Relaxed structures: amorphous Zr0.6Ca0.4O0.97N0.42 on 4H-SiC

The learned potential PET-MAD made the insulator by melting and quenching. DFT then relaxed each cell, the stacks only partly.

A periodic stack with two interfaces, and hydrogen caps where the channel is cut (C120Ca16H24N20O46Si120Zr24), relaxed in r2SCAN:
370
Lattice="9.2284 5.328 0 -9.2284 5.328 0 0 0 44.855" pbc="T T T"
Si -6.157 5.327 -0.003
Si 6.146 5.339 0.013
Si 3.01 5.396 0.038
Si 1.538 7.96 0.107
C 0.055 1.786 0.509
Si -4.611 7.966 0.459
C -3.088 1.785 0.584
C -1.553 4.423 0.608
C 4.582 4.447 0.621
C -4.61 4.463 0.619
C 1.512 4.483 0.643
C 7.702 4.479 0.599
C -3.046 7.1 0.614
C -0.029 7.098 0.64
C 1.53 9.769 0.602
C -6.159 7.095 0.685
C 3.098 7.124 0.684
Si -3.074 1.784 2.483
Si 0.01 1.776 2.45
Si -4.61 4.436 2.495
Si -1.541 4.431 2.484
Si 1.52 4.451 2.506
Si 7.708 4.455 2.489
Si -0.006 7.099 2.507
Si 3.08 7.109 2.533
Si 1.532 9.769 2.492
Si 4.606 4.449 2.562
Si -6.164 7.095 2.572
Si -3.061 7.093 2.553
C -1.538 0.888 3.142
C 1.538 0.888 3.142
C -6.152 3.552 3.142
C -3.076 3.552 3.142
C 0 3.552 3.142
C 3.076 3.552 3.142
C 6.152 3.552 3.142
C -4.614 6.216 3.142
C -1.538 6.216 3.142
C 1.538 6.216 3.142
C 4.614 6.216 3.142
C 0 8.88 3.142
Si -1.538 0.888 5.036
Si 1.538 0.888 5.036
Si -6.152 3.552 5.036
Si -3.076 3.552 5.036
Si 0 3.552 5.036
Si 3.076 3.552 5.036
Si 6.152 3.552 5.036
Si -4.614 6.216 5.036
Si -1.538 6.216 5.036
Si 1.538 6.216 5.036
Si 4.614 6.216 5.036
Si 0 8.88 5.036
C -3.076 1.776 5.666
C 0 1.776 5.666
C 3.076 1.776 5.666
C -7.69 4.44 5.666
C -4.614 4.44 5.666
C -1.538 4.44 5.666
C 1.538 4.44 5.666
C 4.614 4.44 5.666
C 7.69 4.44 5.666
C -3.076 7.104 5.666
C 0 7.104 5.666
C 3.076 7.104 5.666
Si -3.076 1.776 7.554
Si 0 1.776 7.554
Si 3.076 1.776 7.554
Si -7.69 4.44 7.554
Si -4.614 4.44 7.554
Si -1.538 4.44 7.554
Si 1.538 4.44 7.554
Si 4.614 4.44 7.554
Si 7.69 4.44 7.554
Si -3.076 7.104 7.554
Si 0 7.104 7.554
Si 3.076 7.104 7.554
C 0 0 8.178
C -4.614 2.664 8.178
C -1.538 2.664 8.178
C 1.538 2.664 8.178
C 4.614 2.664 8.178
C -6.152 5.328 8.178
C -3.076 5.328 8.178
C 0 5.328 8.178
C 3.076 5.328 8.178
C 6.152 5.328 8.178
C -1.538 7.992 8.178
C 1.538 7.992 8.178
Si 0 0 10.071
Si -4.614 2.664 10.071
Si -1.538 2.664 10.071
Si 1.538 2.664 10.071
Si 4.614 2.664 10.071
Si -6.152 5.328 10.071
Si -3.076 5.328 10.071
Si 0 5.328 10.071
Si 3.076 5.328 10.071
Si 6.152 5.328 10.071
Si -1.538 7.992 10.071
Si 1.538 7.992 10.071
C -3.076 1.776 10.702
C 0 1.776 10.702
C 3.076 1.776 10.702
C -7.69 4.44 10.702
C -4.614 4.44 10.702
C -1.538 4.44 10.702
C 1.538 4.44 10.702
C 4.614 4.44 10.702
C 7.69 4.44 10.702
C -3.076 7.104 10.702
C 0 7.104 10.702
C 3.076 7.104 10.702
H -3.076 1.776 11.772
H 0 1.776 11.772
H 3.076 1.776 11.772
H -7.69 4.44 11.772
H -4.614 4.44 11.772
H -1.538 4.44 11.772
H 1.538 4.44 11.772
H 4.614 4.44 11.772
H 7.69 4.44 11.772
H -3.076 7.104 11.772
H 0 7.104 11.772
H 3.076 7.104 11.772
H -3.076 1.776 15.632
H 0 1.776 15.632
H 3.076 1.776 15.632
H -7.69 4.44 15.632
H -4.614 4.44 15.632
H -1.538 4.44 15.632
H 1.538 4.44 15.632
H 4.614 4.44 15.632
H 7.69 4.44 15.632
H -3.076 7.104 15.632
H 0 7.104 15.632
H 3.076 7.104 15.632
C -3.076 1.776 16.702
C 0 1.776 16.702
C 3.076 1.776 16.702
C -7.69 4.44 16.702
C -4.614 4.44 16.702
C -1.538 4.44 16.702
C 1.538 4.44 16.702
C 4.614 4.44 16.702
C 7.69 4.44 16.702
C -3.076 7.104 16.702
C 0 7.104 16.702
C 3.076 7.104 16.702
Si 0 0 17.333
Si -4.614 2.664 17.333
Si -1.538 2.664 17.333
Si 1.538 2.664 17.333
Si 4.614 2.664 17.333
Si -6.152 5.328 17.333
Si -3.076 5.328 17.333
Si 0 5.328 17.333
Si 3.076 5.328 17.333
Si 6.152 5.328 17.333
Si -1.538 7.992 17.333
Si 1.538 7.992 17.333
C 0 0 19.227
C -4.614 2.664 19.227
C -1.538 2.664 19.227
C 1.538 2.664 19.227
C 4.614 2.664 19.227
C -6.152 5.328 19.227
C -3.076 5.328 19.227
C 0 5.328 19.227
C 3.076 5.328 19.227
C 6.152 5.328 19.227
C -1.538 7.992 19.227
C 1.538 7.992 19.227
Si -3.076 1.776 19.85
Si 0 1.776 19.85
Si 3.076 1.776 19.85
Si -7.69 4.44 19.85
Si -4.614 4.44 19.85
Si -1.538 4.44 19.85
Si 1.538 4.44 19.85
Si 4.614 4.44 19.85
Si 7.69 4.44 19.85
Si -3.076 7.104 19.85
Si 0 7.104 19.85
Si 3.076 7.104 19.85
C -3.076 1.776 21.738
C 0 1.776 21.738
C 3.076 1.776 21.738
C -7.69 4.44 21.738
C -4.614 4.44 21.738
C -1.538 4.44 21.738
C 1.538 4.44 21.738
C 4.614 4.44 21.738
C 7.69 4.44 21.738
C -3.076 7.104 21.738
C 0 7.104 21.738
C 3.076 7.104 21.738
Si -1.538 0.888 22.369
Si 1.538 0.888 22.369
Si -6.152 3.552 22.369
Si -3.076 3.552 22.369
Si 0 3.552 22.369
Si 3.076 3.552 22.369
Si 6.152 3.552 22.369
Si -4.614 6.216 22.369
Si -1.538 6.216 22.369
Si 1.538 6.216 22.369
Si 4.614 6.216 22.369
Si 0 8.88 22.369
C -1.538 0.888 24.262
C 1.538 0.888 24.262
C -6.152 3.552 24.262
C -3.076 3.552 24.262
C 0 3.552 24.262
C 3.076 3.552 24.262
C 6.152 3.552 24.262
C -4.614 6.216 24.262
C -1.538 6.216 24.262
C 1.538 6.216 24.262
C 4.614 6.216 24.262
C 0 8.88 24.262
Si 3.067 7.103 24.807
Si -3.064 1.773 24.858
Si 0.009 1.764 24.895
Si -4.614 4.449 24.863
Si -1.536 4.446 24.91
Si 1.534 4.433 24.854
Si 4.627 4.427 24.862
Si -6.152 7.095 24.904
Si -0.011 7.114 24.943
Si 1.535 9.762 24.909
Si 7.683 4.447 24.961
Si -3.074 7.095 24.956
C 3.075 7.078 26.722
C 0.025 1.742 26.752
C -3.073 1.778 26.757
C -4.626 4.441 26.775
C -1.528 4.43 26.773
C 1.537 4.425 26.768
C 4.631 4.418 26.765
C -6.138 7.093 26.773
C -0.004 7.108 26.848
C 1.561 9.726 26.764
C 7.657 4.474 26.889
C -3.088 7.08 26.886
Si 4.614 7.989 27.009
Si 3.09 5.295 27.053
Si -1.495 2.644 27.417
Si 1.548 2.618 27.373
Si -0.008 5.319 27.432
Si 0.056 10.622 27.433
Si 4.59 2.66 27.463
Si -6.169 5.32 27.47
Si -3.066 5.257 27.5
Si 1.561 7.966 27.502
Si 6.066 5.388 27.567
Si -1.552 8.017 27.559
O 1.56 2.655 29
O -8.938 5.173 29.05
O 0.099 5.158 29.044
N -1.495 2.495 29.065
O 4.421 2.873 29.097
O -3.129 5.003 29.099
N -6.127 5.362 29.152
N 5.647 5.589 29.221
N 1.88 7.829 29.151
O -1.6 8.069 29.167
Ca -3.472 2.751 30.173
Zr -0.096 3.278 30.301
Zr 1.768 9.529 30.283
Ca 7.787 5.365 30.387
Zr -6.13 7.08 30.43
Ca -2.048 6.347 30.468
Ca 1.435 6.211 30.714
Zr 4.834 4.421 30.774
O 1.632 2.841 31.447
O -0.487 4.955 31.433
O -1.131 1.999 31.597
O -6.499 5.535 31.733
O 0.211 9.844 31.721
N 4.443 2.596 31.813
O 3.386 5.478 31.772
O 6.379 4.415 31.976
O 2.077 8.078 32.026
O -4.399 2.654 32.465
Ca 0.788 1.184 32.657
O -1.097 7.592 32.678
O -2.902 5.778 32.75
Zr -3.135 7.886 33.087
Ca 2.688 3.773 33.248
Ca -4.905 4.779 33.229
Zr 0.506 8.595 33.281
Ca -2.41 2.209 33.445
Zr -0.808 5.375 33.417
Zr 3.304 7.003 33.407
O 1.056 6.354 33.627
N -0.289 3.406 34.211
O 2.581 2.008 34.554
N -8.834 5.309 34.554
O 6.06 5.797 34.695
O 3.304 5.423 34.861
N 2.837 8.48 34.944
O -3.308 3.503 35.12
N -3.418 8.193 35.087
N -1.44 5.76 35.358
Zr 7.697 5.064 35.452
O -0.284 8.425 35.476
Zr 0.871 2.052 35.565
Ca 1.163 5.931 35.939
Zr -1.442 3.878 36.116
Zr 1.45 9.493 36.126
O -1.068 1.515 36.336
Zr 4.727 4.911 36.304
Ca -5.169 6.917 36.36
Zr -1.922 7.388 36.456
Zr -4.448 3.111 36.763
O 0.615 3.717 36.823
O -7.335 6.068 36.907
O 6.834 4.437 37.154
O 3.693 3.586 37.408
O -0.251 6.529 37.627
N 4.684 6.533 37.592
N -2.606 3.534 37.777
N -5.071 4.725 37.929
O -3.236 6.903 37.914
N 1.137 9.017 38.134
Ca 7.039 6.548 38.31
Ca 1.666 3.699 38.839
Zr -6.792 5.159 38.856
Zr -3.132 5.031 39.082
Zr 0.126 7.494 39.299
Ca 4.621 2.832 39.398
O 2.301 1.723 39.57
Ca 4.309 6.672 40.117
N -1.454 5.926 40.304
O 6.706 6.083 40.44
O 3.223 4.547 40.599
N 1.593 7.025 40.615
N -3.3 3.658 40.685
O -0.553 8.91 40.704
O -4.255 6.29 40.758
O 0.434 3.677 40.859
O -6.62 4.504 40.856
O -3.252 8.746 41.147
Ca 1.492 1.542 41.702
Zr -1.402 4.013 41.733
Zr -2.444 6.93 41.712
Zr 7.353 4.871 41.777
Zr 1.521 5.314 41.792
Zr -4.647 4.53 41.946
Zr 1.144 8.91 41.884
Ca 4.207 3.808 42.462
N 0.031 10.511 42.907
N -0.117 5.248 43.058
N -3.036 5.369 43.059
O -1.525 2.596 43.162
O -4.753 2.863 43.187
O -6.196 5.455 43.236
O -1.576 8.106 43.223
O 2.072 2.923 43.251
O 5.975 5.2 43.255
O 3.008 5.465 43.265
O 1.563 7.756 43.359
Si -9.202 5.323 44.657
Si -4.639 2.697 44.796
Si -1.525 2.651 44.79
Si 1.616 2.753 44.811
Si -3.065 5.303 44.781
Si -0.049 5.323 44.754
Si -1.511 8.039 44.85

A periodic stack with two interfaces, and hydrogen caps where the channel is cut (C120Ca16H24N20O46Si120Zr24), relaxed in r2SCAN:
370
Lattice="9.2284 5.328 0 -9.2284 5.328 0 0 0 47.0652" pbc="T T T"
Si -1.511 2.645 0.008
Si -4.541 2.658 0.021
Si -6.122 5.339 0.031
Si 3.035 5.33 0.028
Si 0.013 5.286 0.054
Si -3.068 5.331 0.372
C 0.031 1.78 0.591
C 1.539 4.41 0.644
C 4.591 4.408 0.577
C -7.688 4.463 0.607
C -6.127 7.105 0.629
C 0.072 7.096 0.571
C 3.12 7.119 0.622
C 6.189 7.056 0.587
C -1.546 9.748 0.573
C -4.593 4.423 0.689
C -1.538 4.417 0.663
C -3.025 7.107 0.653
Si 0.009 1.77 2.482
Si 3.072 1.783 2.502
Si -7.699 4.448 2.493
Si 1.543 4.429 2.515
Si 4.61 4.432 2.485
Si 7.689 4.439 2.468
Si -3.069 7.114 2.549
Si 0.021 7.11 2.489
Si 3.083 7.106 2.51
Si 6.162 7.082 2.495
Si -4.616 4.435 2.571
Si -1.535 4.43 2.57
C -1.538 0.888 3.142
C 1.538 0.888 3.142
C -6.152 3.552 3.142
C -3.076 3.552 3.142
C 0 3.552 3.142
C 3.076 3.552 3.142
C 6.152 3.552 3.142
C -4.614 6.216 3.142
C -1.538 6.216 3.142
C 1.538 6.216 3.142
C 4.614 6.216 3.142
C 0 8.88 3.142
Si -1.538 0.888 5.036
Si 1.538 0.888 5.036
Si -6.152 3.552 5.036
Si -3.076 3.552 5.036
Si 0 3.552 5.036
Si 3.076 3.552 5.036
Si 6.152 3.552 5.036
Si -4.614 6.216 5.036
Si -1.538 6.216 5.036
Si 1.538 6.216 5.036
Si 4.614 6.216 5.036
Si 0 8.88 5.036
C -3.076 1.776 5.666
C 0 1.776 5.666
C 3.076 1.776 5.666
C -7.69 4.44 5.666
C -4.614 4.44 5.666
C -1.538 4.44 5.666
C 1.538 4.44 5.666
C 4.614 4.44 5.666
C 7.69 4.44 5.666
C -3.076 7.104 5.666
C 0 7.104 5.666
C 3.076 7.104 5.666
Si -3.076 1.776 7.554
Si 0 1.776 7.554
Si 3.076 1.776 7.554
Si -7.69 4.44 7.554
Si -4.614 4.44 7.554
Si -1.538 4.44 7.554
Si 1.538 4.44 7.554
Si 4.614 4.44 7.554
Si 7.69 4.44 7.554
Si -3.076 7.104 7.554
Si 0 7.104 7.554
Si 3.076 7.104 7.554
C 0 0 8.178
C -4.614 2.664 8.178
C -1.538 2.664 8.178
C 1.538 2.664 8.178
C 4.614 2.664 8.178
C -6.152 5.328 8.178
C -3.076 5.328 8.178
C 0 5.328 8.178
C 3.076 5.328 8.178
C 6.152 5.328 8.178
C -1.538 7.992 8.178
C 1.538 7.992 8.178
Si 0 0 10.071
Si -4.614 2.664 10.071
Si -1.538 2.664 10.071
Si 1.538 2.664 10.071
Si 4.614 2.664 10.071
Si -6.152 5.328 10.071
Si -3.076 5.328 10.071
Si 0 5.328 10.071
Si 3.076 5.328 10.071
Si 6.152 5.328 10.071
Si -1.538 7.992 10.071
Si 1.538 7.992 10.071
C -3.076 1.776 10.702
C 0 1.776 10.702
C 3.076 1.776 10.702
C -7.69 4.44 10.702
C -4.614 4.44 10.702
C -1.538 4.44 10.702
C 1.538 4.44 10.702
C 4.614 4.44 10.702
C 7.69 4.44 10.702
C -3.076 7.104 10.702
C 0 7.104 10.702
C 3.076 7.104 10.702
H -3.076 1.776 11.772
H 0 1.776 11.772
H 3.076 1.776 11.772
H -7.69 4.44 11.772
H -4.614 4.44 11.772
H -1.538 4.44 11.772
H 1.538 4.44 11.772
H 4.614 4.44 11.772
H 7.69 4.44 11.772
H -3.076 7.104 11.772
H 0 7.104 11.772
H 3.076 7.104 11.772
H -3.076 1.776 15.632
H 0 1.776 15.632
H 3.076 1.776 15.632
H -7.69 4.44 15.632
H -4.614 4.44 15.632
H -1.538 4.44 15.632
H 1.538 4.44 15.632
H 4.614 4.44 15.632
H 7.69 4.44 15.632
H -3.076 7.104 15.632
H 0 7.104 15.632
H 3.076 7.104 15.632
C -3.076 1.776 16.702
C 0 1.776 16.702
C 3.076 1.776 16.702
C -7.69 4.44 16.702
C -4.614 4.44 16.702
C -1.538 4.44 16.702
C 1.538 4.44 16.702
C 4.614 4.44 16.702
C 7.69 4.44 16.702
C -3.076 7.104 16.702
C 0 7.104 16.702
C 3.076 7.104 16.702
Si 0 0 17.333
Si -4.614 2.664 17.333
Si -1.538 2.664 17.333
Si 1.538 2.664 17.333
Si 4.614 2.664 17.333
Si -6.152 5.328 17.333
Si -3.076 5.328 17.333
Si 0 5.328 17.333
Si 3.076 5.328 17.333
Si 6.152 5.328 17.333
Si -1.538 7.992 17.333
Si 1.538 7.992 17.333
C 0 0 19.227
C -4.614 2.664 19.227
C -1.538 2.664 19.227
C 1.538 2.664 19.227
C 4.614 2.664 19.227
C -6.152 5.328 19.227
C -3.076 5.328 19.227
C 0 5.328 19.227
C 3.076 5.328 19.227
C 6.152 5.328 19.227
C -1.538 7.992 19.227
C 1.538 7.992 19.227
Si -3.076 1.776 19.85
Si 0 1.776 19.85
Si 3.076 1.776 19.85
Si -7.69 4.44 19.85
Si -4.614 4.44 19.85
Si -1.538 4.44 19.85
Si 1.538 4.44 19.85
Si 4.614 4.44 19.85
Si 7.69 4.44 19.85
Si -3.076 7.104 19.85
Si 0 7.104 19.85
Si 3.076 7.104 19.85
C -3.076 1.776 21.738
C 0 1.776 21.738
C 3.076 1.776 21.738
C -7.69 4.44 21.738
C -4.614 4.44 21.738
C -1.538 4.44 21.738
C 1.538 4.44 21.738
C 4.614 4.44 21.738
C 7.69 4.44 21.738
C -3.076 7.104 21.738
C 0 7.104 21.738
C 3.076 7.104 21.738
Si -1.538 0.888 22.369
Si 1.538 0.888 22.369
Si -6.152 3.552 22.369
Si -3.076 3.552 22.369
Si 0 3.552 22.369
Si 3.076 3.552 22.369
Si 6.152 3.552 22.369
Si -4.614 6.216 22.369
Si -1.538 6.216 22.369
Si 1.538 6.216 22.369
Si 4.614 6.216 22.369
Si 0 8.88 22.369
C -1.538 0.888 24.262
C 1.538 0.888 24.262
C -6.152 3.552 24.262
C -3.076 3.552 24.262
C 0 3.552 24.262
C 3.076 3.552 24.262
C 6.152 3.552 24.262
C -4.614 6.216 24.262
C -1.538 6.216 24.262
C 1.538 6.216 24.262
C 4.614 6.216 24.262
C 0 8.88 24.262
Si -0.012 1.772 24.904
Si 3.074 1.782 24.867
Si -4.614 4.439 24.866
Si -1.549 4.445 24.866
Si 1.547 4.435 24.866
Si 4.615 4.449 24.946
Si 7.677 4.433 24.933
Si -3.078 7.118 24.943
Si -0.005 7.114 24.871
Si 3.077 7.093 24.901
Si 6.149 7.095 24.927
Si 1.529 9.769 24.852
C 1.496 9.788 26.74
C -3.096 1.794 26.818
C -0.036 1.784 26.785
C 3.049 1.79 26.778
C -4.635 4.439 26.778
C 1.535 4.422 26.783
C -1.575 4.468 26.795
C 4.578 4.461 26.834
C -3.103 7.123 26.834
C -0.019 7.126 26.78
C 3.042 7.103 26.754
C -1.559 9.75 26.813
Si 0 5.344 27.011
Si -6.187 5.331 27.051
Si 1.491 2.642 27.411
Si 9.177 5.339 27.42
Si 1.538 8.012 27.412
Si 4.552 7.974 27.412
Si -1.559 2.686 27.456
Si 4.588 2.686 27.513
Si 6.138 5.323 27.485
Si -3.135 5.37 27.479
Si 3.04 5.372 27.544
Si -1.566 7.982 27.59
O -0.002 0.025 29.043
O 1.527 2.647 29.044
O 4.417 7.981 29.017
O -1.504 2.836 29.062
O -3.167 5.263 29.073
O 6.189 5.334 29.097
N 1.484 8.178 29.056
N 4.397 2.645 29.19
N 2.854 5.421 29.243
N -1.444 7.912 29.288
Ca -1.162 5.335 30.123
Zr 2.968 3.573 30.225
Ca -3.202 1.854 30.302
Zr 0.046 8.976 30.279
Zr 2.905 7.35 30.409
Ca -0.014 1.909 30.506
Ca 6.039 3.674 30.6
Ca -4.455 5.845 30.87
O -5.705 3.987 31.268
O -0.131 3.924 31.53
O 4.279 6.497 31.579
O -8.532 5.358 31.688
O 1.237 7.872 31.672
N 3.868 2.856 31.962
O -2.406 5.519 31.97
O -1.442 9.16 32.038
O -1.869 1.714 32.09
Zr -7.066 4.188 32.7
Zr -1.565 3.806 32.987
Zr 8.362 5.563 33.142
Ca -1.513 7.193 33.32
O -6.057 5.711 33.714
Ca 4.709 7.058 33.706
Zr 3.715 2.266 33.884
O -0.389 2.246 34.184
O 2.822 8.326 34.2
O -3.324 3.679 34.266
O 0.654 10.061 34.385
N -0.974 5.099 34.524
O 7.082 5.128 34.619
N -3.556 7.452 34.846
O 4.309 5.25 35.037
O 2.324 2.98 35.257
Zr 0.375 3.721 35.39
Zr -3.112 5.293 35.498
Zr 5.705 4.091 35.746
Zr -6.874 4.405 35.687
Ca -0.708 0.679 36.24
O -5.165 5.28 36.36
Ca 2.952 5.965 36.764
O -0.606 2.807 36.871
O 2.385 8.243 37.025
O 0.821 5.026 37.113
O -7.919 5.487 37.138
Ca 2.894 1.955 37.43
O 6.97 4.697 37.355
O 4.43 3.897 37.476
N -2.58 5.005 37.452
Ca -4.727 3.645 37.994
O 4.751 6.813 38.007
Zr -0.711 4.348 38.21
Ca 0.989 9.087 38.589
Zr 5.512 5.173 38.722
Ca -2.971 6.742 39.074
O 0.095 3.03 39.585
O -6.151 3.698 39.823
N -5.647 6.92 39.823
O -0.578 7.937 39.895
O -1.354 5.362 39.99
N 5.867 3.489 40.15
O 3.599 5.177 40.084
O 7.066 5.938 40.142
Zr -0.544 1.67 40.793
Zr 3.988 3.378 40.829
N -8.668 5.281 40.772
Zr -6.554 5.386 40.787
Zr -1.601 9.357 40.906
Ca 3.007 7.127 41.046
Zr -0.498 6.413 41.424
O 0.994 7.693 42.239
O -1.961 7.34 42.364
N -0.589 2.06 42.838
O 0.252 5.044 42.794
N -6.175 5.212 42.818
N 4.05 3.516 42.94
O 7.494 4.607 42.895
O 3.902 7.044 43.089
Ca 0.65 9.891 43.163
Zr 4.147 5.304 44.036
Zr -2.814 8.364 44.045
Zr 0.109 3.517 44.128
Zr -5.989 7.017 44.22
Zr -5.8 3.643 44.254
Zr 7.606 6.23 44.289
Ca 0.44 6.808 44.317
N 1.674 2.66 45.212
N 5.917 5.187 45.179
N 9.063 5.42 45.261
N -4.403 7.745 45.325
N -1.432 7.874 45.301
O -1.477 2.725 45.412
N -5.935 5.283 45.428
O 1.825 8.194 45.36
O -4.437 2.791 45.468
O -0.12 5.076 45.518
O 2.818 5.441 45.462
Si 6.113 5.257 46.947
Si 9.213 5.334 46.949
Si 1.583 2.647 46.961
Si -4.578 7.931 47.009
Si -1.473 7.972 46.987
Si 1.624 8.05 47.035
